Relaxed surfaces of Bi2Te2O7 (C2/m)

Miller indices refer to the conventional cell with roughly a = 8.1 Å, b = 8.1 Å, c = 6.0 Å, beta = 97.5°. A slab's termination, or an adsorbate's site, needn't be the most stable one. Unless it was free, the lattice is the bulk crystal's, which may come from another functional.

A (11-1) slab (6 Bi, 21 O and 6 Te atoms), relaxed in r2SCAN:
33
Lattice="5.6574 0 0 -0.3855 7.6915 0 0 0 24.9414" pbc="T T F"
O 2.204 7.025 7.116
Bi 3.557 4.855 7.241
O 2.13 2.916 7.352
Te 4.069 0.637 7.521
O 4.741 6.749 7.641
O 5.328 4.174 8.391
O 0.107 1.357 8.625
Te 1.097 3.022 8.909
O 2.448 5.051 8.988
Bi 1.163 6.817 9.039
O 3.2 0.689 9.216
O 2.83 2.757 11.488
O 2.118 6.997 11.476
Bi 4.176 1.012 11.55
Te 4.184 4.475 11.755
O 5.409 3.035 11.857
O -0.078 5.706 12.471
O 0.478 0.686 13.084
Te 1.318 6.937 13.187
Bi 1.71 2.709 13.391
O 3.057 0.963 13.454
O 3.383 4.414 13.466
O 2.687 3.032 15.725
Bi 4.338 4.595 15.902
Te 4.79 0.699 16.032
O 3.053 6.361 15.953
O 0.122 2.364 16.316
O 0.173 7.238 16.55
O 0.76 4.663 17.301
Te 1.818 3.083 17.421
O 3.757 0.805 17.589
Bi 1.945 6.557 17.7
O 3.297 4.387 17.825
